Relaxed structures from a DFT study of O at the Σ7 (111) twist grain boundary in fcc Cu

They can include metastable forms and reference structures, such as a clean host or a free molecule. Learned potentials proposed many of the starting structures, and made any amorphous part.

A periodic cell (Cu273O), relaxed in r2SCAN with the first 42 atoms held:
274
Lattice="10.0342 5.7932 0 -10.0342 5.7932 0 0.9193 1.8469 27.0566" pbc="T T T"
Cu -2.649 2.04 0.041
Cu -4.966 2.892 0.038
Cu 1.723 2.892 0.038
Cu -0.711 3.716 0.015
Cu 5.978 3.716 0.015
Cu -7.898 6.226 0.034
Cu -1.209 6.226 0.034
Cu 5.481 6.226 0.034
Cu -5.994 7.833 0.041
Cu 0.696 7.833 0.041
Cu -1.621 8.685 0.038
Cu 2.634 9.509 0.015
Cu -0.296 1.278 0.087
Cu -3.052 4.601 0.088
Cu 3.637 4.601 0.088
Cu -5.489 5.315 0.107
Cu 1.201 5.315 0.107
Cu 7.89 5.315 0.107
Cu -3.64 7.071 0.087
Cu 3.049 7.071 0.087
Cu 0.293 10.394 0.088
Cu 1.228 2.668 24.914
Cu -2.705 5.989 24.91
Cu 3.984 5.988 24.91
Cu -4.551 7.746 24.891
Cu 2.138 7.746 24.891
Cu 8.828 7.746 24.891
Cu -2.117 8.461 24.914
Cu 4.572 8.461 24.914
Cu 0.64 11.782 24.91
Cu 3.565 3.552 24.982
Cu -0.69 4.374 24.962
Cu -5.063 5.232 24.956
Cu 1.626 5.232 24.956
Cu -6.964 6.836 24.963
Cu -0.274 6.836 24.963
Cu 6.415 6.836 24.963
Cu 0.22 9.345 24.982
Cu 6.91 9.345 24.982
Cu -4.034 10.167 24.962
Cu 2.655 10.167 24.962
Cu -1.718 11.024 24.956
Cu 2.668 1.792 2.118
Cu 0.286 2.635 2.109
Cu -2.102 3.44 2.105
Cu 4.586 3.44 2.106
Cu -4.485 4.271 2.129
Cu 2.202 4.27 2.132
Cu -6.904 5.104 2.114
Cu -0.215 5.101 2.115
Cu 6.472 5.103 2.115
Cu -9.281 5.948 2.127
Cu -2.59 5.946 2.125
Cu 4.098 5.948 2.128
Cu -4.987 6.755 2.132
Cu 1.702 6.755 2.131
Cu 8.391 6.754 2.132
Cu -0.677 7.583 2.116
Cu 6.012 7.585 2.116
Cu -3.06 8.43 2.107
Cu 3.631 8.43 2.104
Cu 1.242 9.233 2.103
Cu -1.142 10.063 2.128
Cu 1.268 1.524 4.18
Cu -1.118 2.347 4.176
Cu -3.504 3.171 4.177
Cu 3.183 3.172 4.181
Cu -5.896 4.007 4.173
Cu 0.789 4.004 4.181
Cu -1.603 4.827 4.175
Cu 5.083 4.83 4.177
Cu -3.987 5.658 4.183
Cu 2.699 5.658 4.185
Cu 9.389 5.658 4.181
Cu -6.381 6.484 4.185
Cu 0.308 6.482 4.179
Cu 6.994 6.485 4.182
Cu -2.078 7.317 4.174
Cu 4.611 7.321 4.177
Cu -4.464 8.142 4.175
Cu 2.228 8.143 4.17
Cu -0.162 8.966 4.171
Cu -2.558 9.8 4.174
Cu 1.743 10.625 4.172
Cu -0.135 1.245 6.241
Cu -2.521 2.073 6.243
Cu 1.776 2.901 6.243
Cu -0.615 3.728 6.241
Cu -3.002 4.553 6.239
Cu 3.682 4.556 6.244
Cu -5.387 5.386 6.241
Cu 1.296 5.383 6.244
Cu 7.983 5.388 6.236
Cu -7.782 6.213 6.243
Cu -1.093 6.21 6.233
Cu 5.592 6.215 6.237
Cu -3.48 7.04 6.236
Cu 3.209 7.042 6.237
Cu -5.868 7.867 6.245
Cu 0.824 7.869 6.226
Cu -1.571 8.696 6.226
Cu 5.126 8.697 6.238
Cu -3.963 9.525 6.236
Cu 2.74 9.529 6.226
Cu 0.344 10.351 6.227
Cu 0.369 2.626 8.302
Cu -2.018 3.453 8.31
Cu 4.668 3.457 8.309
Cu -4.401 4.28 8.308
Cu 2.278 4.278 8.307
Cu -6.782 5.12 8.299
Cu -0.109 5.112 8.303
Cu 6.576 5.118 8.29
Cu -2.496 5.932 8.29
Cu 4.189 5.94 8.301
Cu -4.877 6.767 8.306
Cu 1.808 6.77 8.293
Cu 8.498 6.762 8.307
Cu -7.269 7.593 8.308
Cu -0.578 7.594 8.274
Cu 6.11 7.592 8.302
Cu -2.979 8.422 8.289
Cu 3.724 8.426 8.288
Cu 1.351 9.258 8.271
Cu -1.061 10.077 8.274
Cu 0.851 11.727 8.302
Cu 0.422 6.499 10.348
Cu -1.982 7.309 10.32
Cu 4.706 7.328 10.347
Cu 2.334 8.151 10.35
Cu -0.008 8.985 10.284
Cu -2.473 9.82 10.321
Cu 1.359 1.528 10.353
Cu -1.04 2.351 10.372
Cu -3.423 3.17 10.384
Cu 3.262 3.178 10.383
Cu 0.862 4.012 10.367
Cu -1.512 4.835 10.366
Cu 5.174 4.852 10.365
Cu -3.897 5.643 10.367
Cu 2.782 5.647 10.356
Cu -6.263 6.502 10.373
Cu 7.105 6.49 10.367
Cu -4.378 8.155 10.376
Cu 4.223 9.808 10.363
Cu 1.868 10.648 10.358
Cu -0.548 11.429 10.362
Cu -1.304 8.774 12.209
Cu -0.058 1.205 12.376
Cu 1.792 2.935 12.424
Cu 3.811 4.547 12.449
Cu -0.923 6.224 12.378
Cu -7.651 6.282 12.412
Cu 5.715 6.292 12.412
Cu -3.422 6.925 12.372
Cu 3.294 6.987 12.368
Cu 0.949 7.855 12.44
Cu 5.147 8.729 12.429
Cu 2.808 9.516 12.441
Cu -3.92 9.616 12.408
Cu 0.53 10.375 12.444
Cu -0.559 3.712 12.454
Cu -2.861 4.536 12.457
Cu -5.304 5.355 12.476
Cu 1.407 5.354 12.465
Cu 8.101 5.404 12.455
Cu -5.812 7.881 12.471
Cu 7.572 7.876 12.467
O -2.679 8.422 13.503
Cu 2.471 2.355 14.617
Cu -1.864 3.247 14.585
Cu 0.571 4.07 14.58
Cu -3.839 4.858 14.624
Cu 2.857 4.94 14.61
Cu -1.422 5.643 14.638
Cu 5.221 5.704 14.645
Cu -5.746 6.528 14.598
Cu 0.98 6.559 14.578
Cu 7.696 6.581 14.599
Cu 5.819 8.148 14.628
Cu -0.857 8.161 14.599
Cu -5.28 9.068 14.609
Cu 1.464 9.051 14.564
Cu 3.887 9.85 14.592
Cu -0.476 10.733 14.607
Cu 1.9 11.462 14.639
Cu 0.075 1.643 14.675
Cu 3.396 7.434 14.671
Cu -2.866 9.989 14.704
Cu -3.412 7.252 14.848
Cu -0.405 2.99 16.683
Cu 1.99 3.783 16.67
Cu -2.332 4.622 16.693
Cu 4.362 4.621 16.699
Cu -6.634 5.433 16.683
Cu 0.083 5.448 16.666
Cu 6.758 5.482 16.704
Cu 2.459 6.281 16.682
Cu 9.151 6.286 16.687
Cu -8.519 7.099 16.697
Cu -1.821 7.096 16.716
Cu 4.847 7.109 16.706
Cu -6.122 7.92 16.683
Cu 0.551 7.933 16.659
Cu 7.252 7.949 16.687
Cu -3.765 8.779 16.734
Cu 2.923 8.775 16.687
Cu -1.364 9.585 16.683
Cu 5.313 9.563 16.693
Cu 1.006 10.406 16.685
Cu -4.266 6.23 16.764
Cu 1.066 2.698 18.747
Cu 3.453 3.519 18.75
Cu -0.847 4.357 18.744
Cu 1.546 5.176 18.74
Cu 2.014 7.662 18.741
Cu 8.711 7.667 18.746
Cu 0.105 9.311 18.749
Cu 0.585 11.797 18.749
Cu -3.241 3.529 18.756
Cu 5.841 4.363 18.769
Cu -5.162 5.165 18.776
Cu -2.758 6.005 18.772
Cu 3.929 6.007 18.755
Cu -7.055 6.831 18.751
Cu -0.362 6.831 18.751
Cu 6.321 6.846 18.758
Cu -4.673 7.663 18.777
Cu -2.278 8.492 18.762
Cu 4.399 8.488 18.76
Cu 2.487 10.142 18.755
Cu -1.8 10.977 18.754
Cu -1.769 3.253 20.812
Cu 0.625 4.086 20.807
Cu -3.68 4.91 20.828
Cu 3.011 4.908 20.814
Cu -1.289 5.733 20.817
Cu 5.397 5.739 20.821
Cu -5.598 6.566 20.827
Cu 1.097 6.565 20.812
Cu 7.786 6.571 20.815
Cu -3.201 7.394 20.82
Cu 3.483 7.391 20.809
Cu 10.177 7.392 20.805
Cu -7.506 8.221 20.817
Cu -0.814 8.22 20.82
Cu 5.872 8.226 20.821
Cu -5.116 9.049 20.823
Cu 1.573 9.042 20.817
Cu -2.72 9.882 20.818
Cu 3.962 9.876 20.824
Cu -0.332 10.7 20.816
Cu 2.052 11.526 20.814
Cu -0.284 2.994 22.86
Cu 2.096 3.824 22.888
Cu -2.202 4.625 22.886
Cu 4.486 4.628 22.888
Cu 0.179 5.471 22.878
Cu 6.869 5.474 22.881
Cu -4.129 6.302 22.872
Cu 2.56 6.299 22.867
Cu -8.425 7.109 22.868
Cu -1.733 7.109 22.871
Cu 4.953 7.112 22.871
Cu -6.048 7.955 22.889
Cu 0.642 7.953 22.886
Cu 7.332 7.956 22.887
Cu -3.63 8.789 22.866
Cu 3.058 8.785 22.866
Cu -1.247 9.616 22.89
Cu 5.441 9.617 22.893
Cu 1.142 10.418 22.885
Cu 3.52 11.264 22.884
Cu -0.784 12.094 22.866

A periodic cell (Cu273O), relaxed in r2SCAN with the first 42 atoms held:
274
Lattice="10.0342 5.7932 0 -10.0342 5.7932 0 0.9193 1.8469 27.0566" pbc="T T T"
Cu -2.649 2.04 0.041
Cu -4.966 2.892 0.038
Cu 1.723 2.892 0.038
Cu -0.711 3.716 0.015
Cu 5.978 3.716 0.015
Cu -7.898 6.226 0.034
Cu -1.209 6.226 0.034
Cu 5.481 6.226 0.034
Cu -5.994 7.833 0.041
Cu 0.696 7.833 0.041
Cu -1.621 8.685 0.038
Cu 2.634 9.509 0.015
Cu -0.296 1.278 0.087
Cu -3.052 4.601 0.088
Cu 3.637 4.601 0.088
Cu -5.489 5.315 0.107
Cu 1.201 5.315 0.107
Cu 7.89 5.315 0.107
Cu -3.64 7.071 0.087
Cu 3.049 7.071 0.087
Cu 0.293 10.394 0.088
Cu 1.228 2.668 24.914
Cu -2.705 5.989 24.91
Cu 3.984 5.988 24.91
Cu -4.551 7.746 24.891
Cu 2.138 7.746 24.891
Cu 8.828 7.746 24.891
Cu -2.117 8.461 24.914
Cu 4.572 8.461 24.914
Cu 0.64 11.782 24.91
Cu 3.565 3.552 24.982
Cu -0.69 4.374 24.962
Cu -5.063 5.232 24.956
Cu 1.626 5.232 24.956
Cu -6.964 6.836 24.963
Cu -0.274 6.836 24.963
Cu 6.415 6.836 24.963
Cu 0.22 9.345 24.982
Cu 6.91 9.345 24.982
Cu -4.034 10.167 24.962
Cu 2.655 10.167 24.962
Cu -1.718 11.024 24.956
Cu 2.615 1.779 2.116
Cu 0.232 2.626 2.108
Cu -2.157 3.428 2.107
Cu 4.534 3.428 2.103
Cu -4.538 4.258 2.133
Cu 2.151 4.257 2.131
Cu -6.957 5.09 2.11
Cu -0.268 5.09 2.111
Cu 6.422 5.091 2.11
Cu -9.333 5.936 2.126
Cu -2.644 5.936 2.13
Cu 4.046 5.936 2.127
Cu -5.038 6.743 2.129
Cu 1.649 6.743 2.127
Cu 8.339 6.744 2.13
Cu -0.731 7.573 2.116
Cu 5.959 7.574 2.118
Cu -3.111 8.418 2.109
Cu 3.577 8.418 2.109
Cu 1.188 9.221 2.104
Cu -1.194 10.053 2.131
Cu 1.163 1.502 4.175
Cu -1.222 2.327 4.178
Cu -3.609 3.149 4.183
Cu 3.081 3.148 4.175
Cu -6.003 3.981 4.177
Cu 0.685 3.983 4.176
Cu -1.705 4.806 4.178
Cu 4.984 4.807 4.171
Cu -4.09 5.635 4.186
Cu 2.597 5.635 4.18
Cu 9.287 5.638 4.186
Cu -6.483 6.458 4.176
Cu 0.203 6.46 4.176
Cu 6.895 6.461 4.18
Cu -2.18 7.296 4.18
Cu 4.508 7.296 4.178
Cu -4.566 8.119 4.173
Cu 2.121 8.118 4.173
Cu -0.266 8.943 4.175
Cu -2.658 9.778 4.176
Cu 1.638 10.597 4.171
Cu -0.286 1.217 6.243
Cu 1.622 2.866 6.23
Cu -0.766 3.696 6.243
Cu -3.154 4.521 6.245
Cu 3.534 4.521 6.229
Cu -5.543 5.346 6.24
Cu 1.142 5.351 6.234
Cu 7.837 5.354 6.243
Cu -7.935 6.172 6.226
Cu -1.245 6.178 6.241
Cu 5.446 6.179 6.235
Cu -3.632 7.007 6.239
Cu 3.054 7.007 6.234
Cu -6.02 7.829 6.232
Cu 0.662 7.835 6.233
Cu 7.359 7.833 6.243
Cu -1.722 8.664 6.238
Cu 4.968 8.659 6.24
Cu -4.11 9.491 6.232
Cu 2.577 9.485 6.233
Cu 0.187 10.315 6.235
Cu 0.175 2.589 8.306
Cu -2.217 3.408 8.31
Cu 4.471 3.405 8.284
Cu -4.604 4.227 8.304
Cu 2.08 4.235 8.279
Cu -6.995 5.059 8.291
Cu -0.302 5.068 8.306
Cu 6.388 5.07 8.296
Cu -2.696 5.893 8.302
Cu 3.991 5.894 8.283
Cu -5.081 6.713 8.297
Cu 1.592 6.731 8.286
Cu 8.3 6.727 8.31
Cu -7.478 7.532 8.279
Cu 5.906 7.544 8.303
Cu -0.793 7.552 8.301
Cu -3.178 8.381 8.296
Cu 3.512 8.375 8.299
Cu 1.121 9.205 8.293
Cu -1.264 10.031 8.302
Cu 0.648 11.683 8.29
Cu 1.093 1.468 10.349
Cu 3 3.08 10.308
Cu 4.935 4.781 10.328
Cu 2.518 5.633 10.306
Cu 1.597 10.574 10.347
Cu -1.27 2.309 10.384
Cu -3.667 3.103 10.375
Cu 0.647 3.964 10.373
Cu -1.746 4.783 10.357
Cu -4.139 5.588 10.36
Cu -6.526 6.42 10.353
Cu 6.868 6.436 10.373
Cu 0.149 6.453 10.368
Cu -2.257 7.275 10.358
Cu 4.441 7.269 10.355
Cu -4.639 8.079 10.354
Cu 2.054 8.112 10.364
Cu -0.331 8.909 10.367
Cu -2.704 9.749 10.361
Cu 3.986 9.744 10.361
Cu -0.791 11.392 10.358
Cu 3.333 4.437 12.233
Cu -0.776 3.708 12.437
Cu -3.156 4.444 12.4
Cu -5.576 5.315 12.441
Cu -8.003 6.193 12.379
Cu -1.327 6.208 12.383
Cu 5.429 6.263 12.367
Cu -3.731 6.917 12.429
Cu 9.657 6.93 12.427
Cu 2.934 6.981 12.404
Cu -6.089 7.78 12.439
Cu -4.076 9.39 12.376
Cu 2.581 9.506 12.439
Cu 0.203 10.242 12.397
Cu 1.51 2.81 12.468
Cu 1.06 5.349 12.452
Cu 7.833 5.308 12.452
Cu 0.619 7.827 12.471
Cu 7.339 7.822 12.479
Cu -1.78 8.633 12.473
Cu 4.886 8.642 12.466
O 4.758 4.747 13.52
Cu 0.351 1.66 14.626
Cu 2.691 2.407 14.602
Cu -1.67 3.283 14.608
Cu 0.756 4.088 14.57
Cu -3.555 5.011 14.648
Cu -5.434 6.584 14.574
Cu 1.269 6.612 14.581
Cu 7.995 6.624 14.582
Cu -2.971 7.447 14.621
Cu 3.673 7.496 14.636
Cu -0.642 8.232 14.607
Cu 6.044 8.299 14.597
Cu 1.662 9.066 14.604
Cu -2.534 9.897 14.614
Cu 4.1 9.905 14.577
Cu 3.069 4.977 14.654
Cu -1.115 5.712 14.667
Cu -4.947 8.96 14.7
Cu -0.209 10.789 14.652
Cu 2.21 11.495 14.671
Cu 5.661 5.881 14.821
Cu -0.209 3.013 16.669
Cu 2.189 3.819 16.669
Cu -2.116 4.658 16.694
Cu 4.581 4.662 16.724
Cu -6.395 5.49 16.688
Cu 0.304 5.481 16.68
Cu 7.021 5.488 16.74
Cu -4.014 6.344 16.687
Cu 2.681 6.33 16.683
Cu 9.373 6.333 16.698
Cu -8.317 7.138 16.697
Cu -1.612 7.137 16.694
Cu 5.054 7.188 16.742
Cu -5.936 7.96 16.699
Cu 0.762 7.963 16.686
Cu 7.438 7.968 16.677
Cu -3.52 8.81 16.706
Cu 3.137 8.823 16.682
Cu -1.137 9.619 16.693
Cu 5.529 9.647 16.675
Cu 1.231 10.447 16.704
Cu 1.217 2.731 18.742
Cu -3.082 3.555 18.747
Cu -0.685 4.385 18.745
Cu -4.984 5.224 18.75
Cu 1.709 5.211 18.746
Cu 2.184 7.696 18.746
Cu 8.864 7.696 18.744
Cu 3.607 3.554 18.759
Cu 6.008 4.383 18.771
Cu -2.598 6.041 18.75
Cu 4.092 6.043 18.767
Cu -6.901 6.866 18.756
Cu -0.202 6.862 18.75
Cu 6.483 6.869 18.774
Cu -4.511 7.7 18.758
Cu -2.114 8.519 18.758
Cu 4.567 8.541 18.762
Cu 0.273 9.344 18.762
Cu 2.659 10.181 18.759
Cu -1.626 11.003 18.771
Cu 0.75 11.831 18.762
Cu -1.66 3.276 20.811
Cu 0.733 4.108 20.811
Cu -3.568 4.932 20.815
Cu 3.12 4.932 20.822
Cu -1.181 5.755 20.811
Cu 5.508 5.755 20.826
Cu -5.487 6.592 20.817
Cu 1.206 6.589 20.811
Cu 7.896 6.59 20.822
Cu -3.093 7.414 20.812
Cu 3.598 7.418 20.812
Cu 10.283 7.415 20.806
Cu -7.401 8.243 20.818
Cu -0.704 8.24 20.82
Cu 5.982 8.247 20.824
Cu -5.007 9.068 20.823
Cu 1.688 9.066 20.819
Cu -2.608 9.899 20.823
Cu 4.08 9.908 20.818
Cu -0.219 10.722 20.829
Cu 2.163 11.549 20.821
Cu -0.229 3.004 22.863
Cu 2.153 3.834 22.891
Cu -2.145 4.639 22.886
Cu 4.543 4.638 22.891
Cu 0.235 5.482 22.876
Cu 6.926 5.483 22.883
Cu -4.073 6.313 22.864
Cu 2.616 6.313 22.866
Cu -8.369 7.122 22.87
Cu -1.677 7.121 22.87
Cu 5.012 7.121 22.873
Cu -5.993 7.966 22.884
Cu 0.699 7.964 22.885
Cu 7.388 7.967 22.883
Cu -3.573 8.797 22.868
Cu 3.119 8.799 22.867
Cu -1.19 9.627 22.894
Cu 5.5 9.63 22.893
Cu 1.201 10.43 22.891
Cu 3.58 11.277 22.883
Cu -0.728 12.106 22.868

A periodic cell (Cu273O), relaxed in r2SCAN with the first 42 atoms held:
274
Lattice="10.0342 5.7932 0 -10.0342 5.7932 0 0.9193 1.8469 27.0566" pbc="T T T"
Cu -2.649 2.04 0.041
Cu -4.966 2.892 0.038
Cu 1.723 2.892 0.038
Cu -0.711 3.716 0.015
Cu 5.978 3.716 0.015
Cu -7.898 6.226 0.034
Cu -1.209 6.226 0.034
Cu 5.481 6.226 0.034
Cu -5.994 7.833 0.041
Cu 0.696 7.833 0.041
Cu -1.621 8.685 0.038
Cu 2.634 9.509 0.015
Cu -0.296 1.278 0.087
Cu -3.052 4.601 0.088
Cu 3.637 4.601 0.088
Cu -5.489 5.315 0.107
Cu 1.201 5.315 0.107
Cu 7.89 5.315 0.107
Cu -3.64 7.071 0.087
Cu 3.049 7.071 0.087
Cu 0.293 10.394 0.088
Cu 1.228 2.668 24.914
Cu -2.705 5.989 24.91
Cu 3.984 5.988 24.91
Cu -4.551 7.746 24.891
Cu 2.138 7.746 24.891
Cu 8.828 7.746 24.891
Cu -2.117 8.461 24.914
Cu 4.572 8.461 24.914
Cu 0.64 11.782 24.91
Cu 3.565 3.552 24.982
Cu -0.69 4.374 24.962
Cu -5.063 5.232 24.956
Cu 1.626 5.232 24.956
Cu -6.964 6.836 24.963
Cu -0.274 6.836 24.963
Cu 6.415 6.836 24.963
Cu 0.22 9.345 24.982
Cu 6.91 9.345 24.982
Cu -4.034 10.167 24.962
Cu 2.655 10.167 24.962
Cu -1.718 11.024 24.956
Cu 2.637 1.773 2.117
Cu 0.254 2.618 2.11
Cu -2.134 3.421 2.106
Cu 4.555 3.422 2.105
Cu -4.516 4.252 2.13
Cu 2.171 4.252 2.131
Cu -6.935 5.084 2.112
Cu -0.247 5.084 2.112
Cu 6.443 5.085 2.114
Cu -9.311 5.93 2.128
Cu -2.621 5.929 2.128
Cu 4.067 5.929 2.128
Cu -5.017 6.737 2.128
Cu 1.672 6.737 2.129
Cu 8.362 6.737 2.132
Cu -0.707 7.567 2.116
Cu 5.982 7.566 2.117
Cu -3.089 8.413 2.107
Cu 3.601 8.412 2.107
Cu 1.211 9.215 2.104
Cu -1.172 10.046 2.131
Cu 1.206 1.49 4.179
Cu -1.179 2.313 4.18
Cu -3.566 3.135 4.178
Cu 3.121 3.136 4.177
Cu -5.959 3.97 4.174
Cu 0.727 3.971 4.178
Cu -1.662 4.793 4.175
Cu 5.025 4.793 4.174
Cu -4.048 5.623 4.182
Cu 2.639 5.623 4.184
Cu 9.331 5.624 4.186
Cu -6.441 6.447 4.176
Cu 0.248 6.448 4.176
Cu 6.938 6.449 4.183
Cu -2.137 7.285 4.174
Cu 4.553 7.282 4.177
Cu -4.524 8.107 4.172
Cu 2.167 8.106 4.171
Cu -0.221 8.932 4.177
Cu -2.616 9.765 4.178
Cu 1.681 10.587 4.173
Cu -0.225 1.196 6.245
Cu 1.682 2.851 6.237
Cu -0.705 3.679 6.244
Cu -3.092 4.501 6.235
Cu 3.594 4.503 6.238
Cu -5.48 5.331 6.235
Cu 1.206 5.334 6.241
Cu 7.899 5.334 6.245
Cu -7.872 6.159 6.231
Cu -1.181 6.162 6.229
Cu 5.508 6.158 6.236
Cu -3.568 6.991 6.232
Cu 3.121 6.987 6.236
Cu -5.959 7.814 6.233
Cu 0.735 7.815 6.232
Cu 7.421 7.815 6.247
Cu -1.657 8.646 6.236
Cu 5.032 8.639 6.235
Cu -4.049 9.473 6.235
Cu 2.642 9.47 6.231
Cu 0.252 10.298 6.241
Cu 0.248 2.564 8.308
Cu -2.139 3.388 8.313
Cu 4.549 3.385 8.294
Cu -4.524 4.202 8.29
Cu 2.157 4.213 8.299
Cu -6.913 5.04 8.288
Cu 6.467 5.045 8.302
Cu -0.227 5.051 8.3
Cu -2.612 5.869 8.28
Cu 4.076 5.868 8.294
Cu -4.999 6.697 8.288
Cu 1.694 6.701 8.296
Cu 8.381 6.7 8.313
Cu -7.396 7.523 8.288
Cu -0.693 7.527 8.285
Cu 5.988 7.518 8.302
Cu -3.092 8.36 8.29
Cu 3.595 8.352 8.294
Cu 1.211 9.178 8.296
Cu -1.179 10.008 8.306
Cu 0.734 11.663 8.297
Cu 3.1 3.096 10.349
Cu 5.034 4.754 10.348
Cu -4.044 5.546 10.322
Cu -6.427 6.397 10.335
Cu -2.111 7.245 10.312
Cu 4.544 7.242 10.35
Cu 1.695 10.543 10.346
Cu 1.196 1.452 10.351
Cu -1.185 2.281 10.392
Cu -3.575 3.075 10.375
Cu 0.722 3.942 10.368
Cu -1.653 4.761 10.361
Cu 2.646 5.576 10.352
Cu 0.287 6.419 10.356
Cu 6.963 6.41 10.371
Cu -4.524 8.067 10.352
Cu 2.169 8.072 10.374
Cu -0.216 8.884 10.362
Cu -2.611 9.722 10.37
Cu 4.076 9.715 10.354
Cu -0.693 11.363 10.364
Cu -3.46 6.817 12.285
Cu 1.613 2.814 12.448
Cu -3.025 4.401 12.423
Cu 3.618 4.444 12.398
Cu -5.453 5.261 12.427
Cu -7.883 6.148 12.367
Cu -1.114 6.176 12.371
Cu 5.504 6.176 12.375
Cu 3.086 6.904 12.412
Cu 9.763 6.894 12.413
Cu -6.083 7.775 12.367
Cu -1.665 8.636 12.428
Cu 2.674 9.45 12.445
Cu -4.026 9.527 12.431
Cu 0.317 10.226 12.414
Cu -0.672 3.662 12.452
Cu 1.237 5.294 12.461
Cu 7.921 5.292 12.468
Cu 0.748 7.805 12.468
Cu 7.414 7.785 12.477
Cu 4.983 8.606 12.451
O -4.524 7.82 13.587
Cu 0.245 1.671 14.641
Cu 2.595 2.445 14.622
Cu -1.744 3.27 14.589
Cu 0.691 4.095 14.571
Cu -3.662 4.951 14.65
Cu 3.015 5.037 14.625
Cu 1.172 6.603 14.593
Cu 7.872 6.601 14.597
Cu 3.596 7.487 14.645
Cu -0.689 8.231 14.6
Cu 5.978 8.235 14.608
Cu 1.599 9.073 14.592
Cu -2.644 9.913 14.6
Cu 4.019 9.886 14.57
Cu -0.317 10.779 14.625
Cu -1.21 5.681 14.672
Cu 5.468 5.786 14.696
Cu -5.627 6.522 14.656
Cu -2.958 7.399 14.701
Cu -5.16 9.252 14.727
Cu 2.072 11.5 14.678
Cu -0.273 3.022 16.671
Cu 2.127 3.834 16.667
Cu -2.193 4.651 16.697
Cu 4.49 4.697 16.739
Cu -6.486 5.48 16.698
Cu 0.239 5.48 16.684
Cu 6.911 5.488 16.693
Cu -4.093 6.322 16.705
Cu 2.598 6.347 16.698
Cu 9.29 6.327 16.687
Cu -8.389 7.142 16.699
Cu -1.673 7.131 16.713
Cu 4.989 7.17 16.711
Cu -6.011 7.974 16.716
Cu 0.694 7.967 16.689
Cu 7.377 7.968 16.682
Cu -3.613 8.811 16.7
Cu 3.062 8.818 16.684
Cu -1.232 9.614 16.672
Cu 5.453 9.627 16.68
Cu 1.136 10.439 16.701
Cu 1.167 2.733 18.742
Cu -0.743 4.385 18.746
Cu 1.656 5.211 18.748
Cu 8.813 7.698 18.744
Cu -1.693 11.002 18.747
Cu -3.138 3.552 18.751
Cu 3.553 3.558 18.769
Cu 5.949 4.386 18.765
Cu -5.045 5.211 18.759
Cu -2.655 6.035 18.761
Cu 4.034 6.051 18.769
Cu -6.959 6.865 18.765
Cu -0.259 6.86 18.756
Cu 6.425 6.865 18.755
Cu -4.566 7.696 18.76
Cu 2.122 7.701 18.759
Cu -2.175 8.519 18.756
Cu 4.507 8.533 18.756
Cu 0.203 9.341 18.755
Cu 2.595 10.179 18.754
Cu 0.689 11.831 18.754
Cu -1.699 3.273 20.812
Cu 0.694 4.108 20.809
Cu -3.608 4.929 20.819
Cu 3.082 4.934 20.826
Cu -1.22 5.752 20.819
Cu 5.47 5.756 20.823
Cu -5.525 6.589 20.819
Cu 1.167 6.587 20.814
Cu 7.856 6.589 20.811
Cu -3.132 7.413 20.814
Cu 3.558 7.418 20.816
Cu 10.246 7.415 20.806
Cu -7.439 8.244 20.821
Cu -0.745 8.239 20.822
Cu 5.943 8.242 20.818
Cu -5.044 9.067 20.824
Cu 1.642 9.068 20.819
Cu -2.648 9.9 20.815
Cu 4.036 9.902 20.82
Cu -0.262 10.723 20.818
Cu 2.121 11.547 20.822
Cu -0.249 3.004 22.862
Cu 2.132 3.835 22.891
Cu -2.166 4.636 22.887
Cu 4.524 4.637 22.892
Cu 0.215 5.481 22.88
Cu 6.906 5.482 22.88
Cu -4.093 6.311 22.867
Cu 2.595 6.313 22.868
Cu -8.389 7.12 22.87
Cu -1.698 7.12 22.872
Cu 4.992 7.121 22.873
Cu -6.013 7.965 22.887
Cu 0.679 7.964 22.885
Cu 7.369 7.965 22.883
Cu -3.592 8.797 22.867
Cu 3.095 8.797 22.867
Cu -1.21 9.626 22.891
Cu 5.478 9.627 22.89
Cu 1.177 10.43 22.891
Cu 3.559 11.276 22.882
Cu -0.749 12.105 22.864
